Relaxed structures from a DFT study of these cases:
- the reaction Zn* + CF3COOH(g) → Zn(CF3COO)* + H* (on O) at a top Zn atom (originally bonded to 3 O) on bare wurtzite ZnO(10-10)
- a top Zn atom (originally bonded to 3 O) carrying 1 CF3COO (the surface has 1 H on its O atoms) on bare wurtzite ZnO(10-10)

They can include metastable forms and reference structures, such as a clean host or a free molecule. Learned potentials proposed many of the starting structures, and made any amorphous part.

A slab (C2F3HO66Zn64), relaxed in r2SCAN+rVV10 with the first 64 atoms held:
136
Lattice="12.232 0 0 -5.4269 10.9622 0 0 0 30" pbc="T T F"
O 2.527 0.332 6
O 8.643 0.332 6
O 4.228 3.072 6
O 10.344 3.072 6
O -0.187 5.813 6
O 5.929 5.813 6
O 1.514 8.554 6
O 7.63 8.554 6
Zn 0.992 1.289 6.344
Zn 7.108 1.289 6.344
Zn 2.693 4.03 6.344
Zn 8.809 4.03 6.344
Zn -1.722 6.77 6.344
Zn 4.394 6.77 6.344
Zn -0.02 9.511 6.344
Zn 6.096 9.511 6.344
Zn 3.892 1.382 6.815
Zn 10.008 1.382 6.815
Zn -0.522 4.123 6.815
Zn 5.593 4.123 6.815
Zn 1.179 6.863 6.815
Zn 7.295 6.863 6.815
Zn -3.236 9.604 6.815
Zn 2.88 9.604 6.815
O 5.562 0.35 6.964
O 11.678 0.35 6.964
O 1.147 3.091 6.964
O 7.263 3.091 6.964
O 2.848 5.832 6.964
O 8.964 5.832 6.964
O -1.566 8.572 6.964
O 4.55 8.572 6.964
O 3.349 1.715 8.765
O 9.465 1.715 8.765
O -1.066 4.455 8.765
O 5.05 4.455 8.765
O 0.635 7.196 8.765
O 6.751 7.196 8.765
O -3.779 9.936 8.765
O 2.336 9.936 8.765
Zn 6.102 0.01 8.878
Zn 12.218 0.01 8.878
Zn 1.687 2.75 8.878
Zn 7.803 2.75 8.878
Zn 3.389 5.491 8.878
Zn 9.505 5.491 8.878
Zn -1.026 8.231 8.878
Zn 5.09 8.231 8.878
Zn 3.021 0.02 9.675
Zn 9.136 0.02 9.675
Zn 4.722 2.76 9.675
Zn 10.838 2.76 9.675
Zn 0.307 5.501 9.675
Zn 6.423 5.501 9.675
Zn 2.008 8.242 9.675
Zn 8.124 8.242 9.675
O 0.285 1.722 9.758
O 6.401 1.722 9.758
O 1.986 4.463 9.758
O 8.102 4.463 9.758
O -2.428 7.203 9.758
O 3.688 7.203 9.758
O -0.727 9.944 9.758
O 5.389 9.944 9.758
O 2.501 0.351 11.548
O 7.594 8.574 11.548
O 8.598 0.355 11.555
Zn 0.829 1.387 11.638
O 4.199 3.059 11.578
O 10.304 3.104 11.56
Zn 2.531 4.112 11.64
Zn 8.619 4.132 11.634
O -0.214 5.819 11.562
O 5.91 5.832 11.574
Zn -1.888 6.854 11.611
Zn 4.226 6.869 11.638
O 1.482 8.57 11.562
Zn -0.187 9.629 11.63
Zn 5.922 9.618 11.64
Zn 6.918 1.399 11.652
Zn 9.998 1.385 12.435
Zn -0.503 4.1 12.433
Zn 5.588 4.113 12.448
Zn 1.193 6.853 12.43
Zn 2.881 9.609 12.447
O 11.663 0.361 12.53
Zn 3.874 1.345 12.514
O 2.849 5.818 12.545
O 8.954 5.847 12.542
Zn 7.285 6.901 12.48
O -1.571 8.548 12.509
O 4.546 8.566 12.547
Zn -3.237 9.607 12.452
O 5.562 0.34 12.566
O 1.154 3.079 12.564
O 7.263 3.094 12.569
O 9.454 1.721 14.349
O -1.078 4.484 14.35
O 0.604 7.196 14.347
O -3.742 9.937 14.295
O 3.351 1.653 14.416
O 5.059 4.445 14.368
Zn 9.45 5.433 14.398
O 6.793 7.201 14.4
Zn -1.005 8.336 14.373
O 2.335 9.952 14.359
Zn 0.028 0.022 14.456
Zn 6.066 0.018 14.531
Zn 1.709 2.715 14.522
Zn 7.785 2.753 14.526
Zn 3.395 5.487 14.493
Zn 5.085 8.221 14.491
Zn 0.513 5.376 14.927
Zn 4.868 2.639 15
Zn -1.234 2.665 14.957
Zn 6.583 5.399 15.002
Zn 2.161 8.147 14.958
Zn 3.909 10.869 14.96
O 0.292 1.712 15.299
O 6.426 1.709 15.338
O 2.033 4.429 15.307
O 8.14 4.457 15.349
O -2.442 7.212 15.295
O 3.701 7.188 15.292
Zn 8.068 8.346 15.287
O -0.71 9.911 15.332
O 5.459 9.921 15.273
Zn -2.34 10.883 15.337
H -2.227 7.105 16.229
O -3.196 10.868 17.136
O -4.188 8.83 17.18
C -3.844 9.943 17.656
C -4.313 10.158 19.117
F 6.58 10.143 19.172
F 1.542 0.351 19.619
F -3.853 9.165 19.895

A slab (C2F3HO66Zn64), relaxed in r2SCAN+rVV10 with the first 64 atoms held:
136
Lattice="12.232 0 0 -5.4269 10.9622 0 0 0 30" pbc="T T F"
O 2.527 0.332 6
O 8.643 0.332 6
O 4.228 3.072 6
O 10.344 3.072 6
O -0.187 5.813 6
O 5.929 5.813 6
O 1.514 8.554 6
O 7.63 8.554 6
Zn 0.992 1.289 6.344
Zn 7.108 1.289 6.344
Zn 2.693 4.03 6.344
Zn 8.809 4.03 6.344
Zn -1.722 6.77 6.344
Zn 4.394 6.77 6.344
Zn -0.02 9.511 6.344
Zn 6.096 9.511 6.344
Zn 3.892 1.382 6.815
Zn 10.008 1.382 6.815
Zn -0.522 4.123 6.815
Zn 5.593 4.123 6.815
Zn 1.179 6.863 6.815
Zn 7.295 6.863 6.815
Zn -3.236 9.604 6.815
Zn 2.88 9.604 6.815
O 5.562 0.35 6.964
O 11.678 0.35 6.964
O 1.147 3.091 6.964
O 7.263 3.091 6.964
O 2.848 5.832 6.964
O 8.964 5.832 6.964
O -1.566 8.572 6.964
O 4.55 8.572 6.964
O 3.349 1.715 8.765
O 9.465 1.715 8.765
O -1.066 4.455 8.765
O 5.05 4.455 8.765
O 0.635 7.196 8.765
O 6.751 7.196 8.765
O -3.779 9.936 8.765
O 2.336 9.936 8.765
Zn 6.102 0.01 8.878
Zn 12.218 0.01 8.878
Zn 1.687 2.75 8.878
Zn 7.803 2.75 8.878
Zn 3.389 5.491 8.878
Zn 9.505 5.491 8.878
Zn -1.026 8.231 8.878
Zn 5.09 8.231 8.878
Zn 3.021 0.02 9.675
Zn 9.136 0.02 9.675
Zn 4.722 2.76 9.675
Zn 10.838 2.76 9.675
Zn 0.307 5.501 9.675
Zn 6.423 5.501 9.675
Zn 2.008 8.242 9.675
Zn 8.124 8.242 9.675
O 0.285 1.722 9.758
O 6.401 1.722 9.758
O 1.986 4.463 9.758
O 8.102 4.463 9.758
O -2.428 7.203 9.758
O 3.688 7.203 9.758
O -0.727 9.944 9.758
O 5.389 9.944 9.758
O 2.491 0.346 11.552
O 8.599 0.355 11.562
Zn 0.834 1.394 11.63
Zn 6.914 1.406 11.639
O 4.189 3.071 11.578
O 10.311 3.109 11.554
Zn 8.628 4.153 11.639
O -0.212 5.812 11.558
O 5.917 5.851 11.582
Zn -1.894 6.855 11.634
Zn 4.222 6.857 11.631
O 1.484 8.558 11.557
O 7.607 8.572 11.554
Zn -0.195 9.612 11.634
Zn 5.947 9.6 11.614
Zn 2.512 4.116 11.655
Zn 9.994 1.406 12.411
Zn 5.581 4.13 12.447
Zn 1.176 6.849 12.444
Zn 2.869 9.599 12.417
O 5.554 0.348 12.529
O 11.641 0.351 12.522
Zn 3.861 1.354 12.507
O 7.256 3.1 12.539
Zn -0.513 4.113 12.458
Zn 7.324 6.895 12.505
O -1.545 8.543 12.519
O 4.548 8.583 12.542
Zn -3.198 9.581 12.463
O 1.145 3.066 12.595
O 2.853 5.822 12.566
O 8.962 5.83 12.556
Zn 0.094 0.066 14.347
O 9.489 1.754 14.341
O 0.603 7.183 14.343
O -3.755 9.947 14.289
O 2.33 9.906 14.341
O 3.366 1.66 14.424
O -1.088 4.477 14.357
O 5.065 4.451 14.38
O 6.779 7.251 14.413
Zn 5.055 8.126 14.398
Zn 6.046 0.001 14.462
Zn 7.795 2.803 14.473
Zn 3.382 5.471 14.524
Zn 9.479 5.552 14.514
Zn -1.091 8.24 14.479
Zn 1.711 2.703 14.565
Zn 9.147 0.026 14.941
Zn 4.917 2.625 14.979
Zn -1.205 2.697 14.994
Zn 0.473 5.389 14.977
Zn 6.602 5.435 14.987
Zn 2.124 8.113 14.982
O 0.278 1.667 15.349
O 6.484 1.676 15.274
O 2.004 4.428 15.328
O 8.133 4.461 15.324
O -2.446 7.223 15.324
O 3.695 7.197 15.328
Zn -3.991 8.275 15.327
O -0.677 9.896 15.289
O 5.345 9.967 15.253
Zn -2.296 10.848 15.303
H 5.652 9.83 16.164
O 7.475 9.284 16.916
O -3.204 10.925 17.089
C -4.261 10.347 17.381
F 11.242 0.149 18.02
C 0.286 0.043 18.475
F 0.7 1.254 18.81
F 7.06 10.242 19.573

A slab (C2F3HO66Zn64), relaxed in r2SCAN+rVV10 with the first 64 atoms held:
136
Lattice="12.232 0 0 -5.4269 10.9622 0 0 0 30" pbc="T T F"
O 2.527 0.332 6
O 8.643 0.332 6
O 4.228 3.072 6
O 10.344 3.072 6
O -0.187 5.813 6
O 5.929 5.813 6
O 1.514 8.554 6
O 7.63 8.554 6
Zn 0.992 1.289 6.344
Zn 7.108 1.289 6.344
Zn 2.693 4.03 6.344
Zn 8.809 4.03 6.344
Zn -1.722 6.77 6.344
Zn 4.394 6.77 6.344
Zn -0.02 9.511 6.344
Zn 6.096 9.511 6.344
Zn 3.892 1.382 6.815
Zn 10.008 1.382 6.815
Zn -0.522 4.123 6.815
Zn 5.593 4.123 6.815
Zn 1.179 6.863 6.815
Zn 7.295 6.863 6.815
Zn -3.236 9.604 6.815
Zn 2.88 9.604 6.815
O 5.562 0.35 6.964
O 11.678 0.35 6.964
O 1.147 3.091 6.964
O 7.263 3.091 6.964
O 2.848 5.832 6.964
O 8.964 5.832 6.964
O -1.566 8.572 6.964
O 4.55 8.572 6.964
O 3.349 1.715 8.765
O 9.465 1.715 8.765
O -1.066 4.455 8.765
O 5.05 4.455 8.765
O 0.635 7.196 8.765
O 6.751 7.196 8.765
O -3.779 9.936 8.765
O 2.336 9.936 8.765
Zn 6.102 0.01 8.878
Zn 12.218 0.01 8.878
Zn 1.687 2.75 8.878
Zn 7.803 2.75 8.878
Zn 3.389 5.491 8.878
Zn 9.505 5.491 8.878
Zn -1.026 8.231 8.878
Zn 5.09 8.231 8.878
Zn 3.021 0.02 9.675
Zn 9.136 0.02 9.675
Zn 4.722 2.76 9.675
Zn 10.838 2.76 9.675
Zn 0.307 5.501 9.675
Zn 6.423 5.501 9.675
Zn 2.008 8.242 9.675
Zn 8.124 8.242 9.675
O 0.285 1.722 9.758
O 6.401 1.722 9.758
O 1.986 4.463 9.758
O 8.102 4.463 9.758
O -2.428 7.203 9.758
O 3.688 7.203 9.758
O -0.727 9.944 9.758
O 5.389 9.944 9.758
O 2.485 0.321 11.582
O 8.599 0.356 11.562
Zn 0.831 1.393 11.631
Zn 6.911 1.401 11.639
O 4.21 3.103 11.578
O 10.323 3.092 11.556
Zn 8.634 4.131 11.634
O -0.201 5.83 11.558
O 5.898 5.834 11.552
Zn -1.881 6.876 11.634
Zn 4.224 6.855 11.63
O 1.465 8.562 11.554
O 7.6 8.561 11.554
Zn -0.217 9.608 11.639
Zn 5.943 9.594 11.615
Zn 2.528 4.142 11.654
Zn 3.878 1.386 12.446
Zn 10.004 1.39 12.418
Zn -0.514 4.126 12.444
Zn 2.85 9.602 12.412
O 5.544 0.343 12.539
O 11.66 0.336 12.543
O 7.256 3.089 12.53
Zn 5.602 4.159 12.508
O 8.993 5.815 12.519
Zn 7.329 6.834 12.464
Zn 1.189 6.854 12.457
O 4.527 8.594 12.524
Zn -3.254 9.559 12.503
O 1.15 3.079 12.566
O 2.864 5.834 12.593
O -1.572 8.564 12.555
O 9.49 1.737 14.342
O -1.068 4.491 14.342
O 6.755 7.174 14.29
Zn 5.086 8.106 14.349
O 2.314 9.9 14.342
Zn 0.063 0.082 14.399
O 3.362 1.707 14.379
O 5.109 4.468 14.426
O 0.608 7.207 14.356
O -3.813 9.891 14.411
Zn 1.7 2.759 14.522
Zn 7.784 2.804 14.464
Zn 9.465 5.541 14.478
Zn -1.093 8.225 14.512
Zn 0.623 10.954 14.473
Zn 3.437 5.486 14.562
Zn 9.137 0.011 14.942
Zn -1.224 2.715 14.983
Zn 4.932 2.651 14.979
Zn 0.481 5.404 14.975
Zn 2.151 8.103 14.992
Zn -2.264 10.855 14.987
O 0.293 1.713 15.329
O 6.477 1.666 15.274
O 8.162 4.439 15.291
O 2.021 4.457 15.324
Zn 6.591 5.47 15.308
O -2.452 7.206 15.322
O 3.731 7.229 15.347
Zn 8.154 8.126 15.323
O -0.713 9.915 15.323
O 5.346 9.969 15.258
H 5.606 9.758 16.17
O 6.927 8.369 16.92
O 6.129 6.256 17.096
C 6.197 7.456 17.396
F 4.549 9.031 18.048
C 5.246 7.96 18.512
F 4.374 7.044 18.902
F 5.943 8.371 19.576

A slab (C2F3HO66Zn64), relaxed in r2SCAN+rVV10 with the first 64 atoms held:
136
Lattice="12.232 0 0 -5.4269 10.9622 0 0 0 30" pbc="T T F"
O 2.527 0.332 6
O 8.643 0.332 6
O 4.228 3.072 6
O 10.344 3.072 6
O -0.187 5.813 6
O 5.929 5.813 6
O 1.514 8.554 6
O 7.63 8.554 6
Zn 0.992 1.289 6.344
Zn 7.108 1.289 6.344
Zn 2.693 4.03 6.344
Zn 8.809 4.03 6.344
Zn -1.722 6.77 6.344
Zn 4.394 6.77 6.344
Zn -0.02 9.511 6.344
Zn 6.096 9.511 6.344
Zn 3.892 1.382 6.815
Zn 10.008 1.382 6.815
Zn -0.522 4.123 6.815
Zn 5.593 4.123 6.815
Zn 1.179 6.863 6.815
Zn 7.295 6.863 6.815
Zn -3.236 9.604 6.815
Zn 2.88 9.604 6.815
O 5.562 0.35 6.964
O 11.678 0.35 6.964
O 1.147 3.091 6.964
O 7.263 3.091 6.964
O 2.848 5.832 6.964
O 8.964 5.832 6.964
O -1.566 8.572 6.964
O 4.55 8.572 6.964
O 3.349 1.715 8.765
O 9.465 1.715 8.765
O -1.066 4.455 8.765
O 5.05 4.455 8.765
O 0.635 7.196 8.765
O 6.751 7.196 8.765
O -3.779 9.936 8.765
O 2.336 9.936 8.765
Zn 6.102 0.01 8.878
Zn 12.218 0.01 8.878
Zn 1.687 2.75 8.878
Zn 7.803 2.75 8.878
Zn 3.389 5.491 8.878
Zn 9.505 5.491 8.878
Zn -1.026 8.231 8.878
Zn 5.09 8.231 8.878
Zn 3.021 0.02 9.675
Zn 9.136 0.02 9.675
Zn 4.722 2.76 9.675
Zn 10.838 2.76 9.675
Zn 0.307 5.501 9.675
Zn 6.423 5.501 9.675
Zn 2.008 8.242 9.675
Zn 8.124 8.242 9.675
O 0.285 1.722 9.758
O 6.401 1.722 9.758
O 1.986 4.463 9.758
O 8.102 4.463 9.758
O -2.428 7.203 9.758
O 3.688 7.203 9.758
O -0.727 9.944 9.758
O 5.389 9.944 9.758
O 2.503 0.366 11.541
O 7.582 8.564 11.542
O 8.592 0.348 11.557
Zn 0.822 1.387 11.64
O 4.204 3.07 11.578
O 10.3 3.107 11.558
Zn 2.53 4.116 11.638
Zn 8.614 4.136 11.637
O -0.213 5.817 11.564
O 5.922 5.838 11.587
Zn -1.891 6.845 11.615
Zn 4.233 6.87 11.638
O 1.486 8.567 11.563
Zn -0.181 9.628 11.629
Zn 5.918 9.62 11.641
Zn 6.913 1.393 11.652
Zn 9.982 1.393 12.436
Zn -0.508 4.099 12.438
Zn 1.198 6.848 12.43
Zn -3.23 9.599 12.396
O 11.645 0.369 12.522
Zn 3.877 1.359 12.503
Zn 5.594 4.118 12.456
O 2.857 5.818 12.546
Zn 7.294 6.904 12.508
O -1.567 8.548 12.499
Zn 2.882 9.603 12.455
O 5.555 0.339 12.57
O 1.154 3.081 12.558
O 7.262 3.086 12.568
O 8.954 5.84 12.553
O 4.55 8.564 12.557
O -3.789 9.959 14.211
O 0.621 7.194 14.344
O 3.346 1.675 14.413
O 9.455 1.72 14.357
O 5.068 4.447 14.379
O -1.068 4.459 14.355
Zn 9.459 5.41 14.42
O 6.825 7.236 14.45
Zn -0.998 8.304 14.368
O 2.32 9.94 14.364
Zn 6.051 0.005 14.538
Zn 12.22 0.022 14.451
Zn 1.697 2.737 14.512
Zn 7.777 2.744 14.525
Zn 3.397 5.483 14.494
Zn 5.097 8.229 14.5
Zn -1.223 2.644 14.975
Zn 4.873 2.641 15.02
Zn 0.497 5.385 14.955
Zn 6.586 5.42 15.01
Zn 2.178 8.133 14.972
Zn 3.88 10.872 14.972
O -2.415 7.174 15.249
Zn -2.379 10.87 15.188
O 0.314 1.697 15.308
O 6.423 1.692 15.343
O 2.028 4.439 15.31
O 8.123 4.444 15.343
O 3.722 7.18 15.298
Zn -4.069 8.359 15.274
O -0.756 9.911 15.311
O 5.434 9.93 15.291
H -2.209 7.181 16.216
O -3.366 9.474 16.802
C -2.39 9.104 17.55
F 3.569 0.489 17.605
O -1.963 7.975 17.738
C -1.726 10.287 18.304
F -0.434 10.089 18.517
F -2.332 10.471 19.482
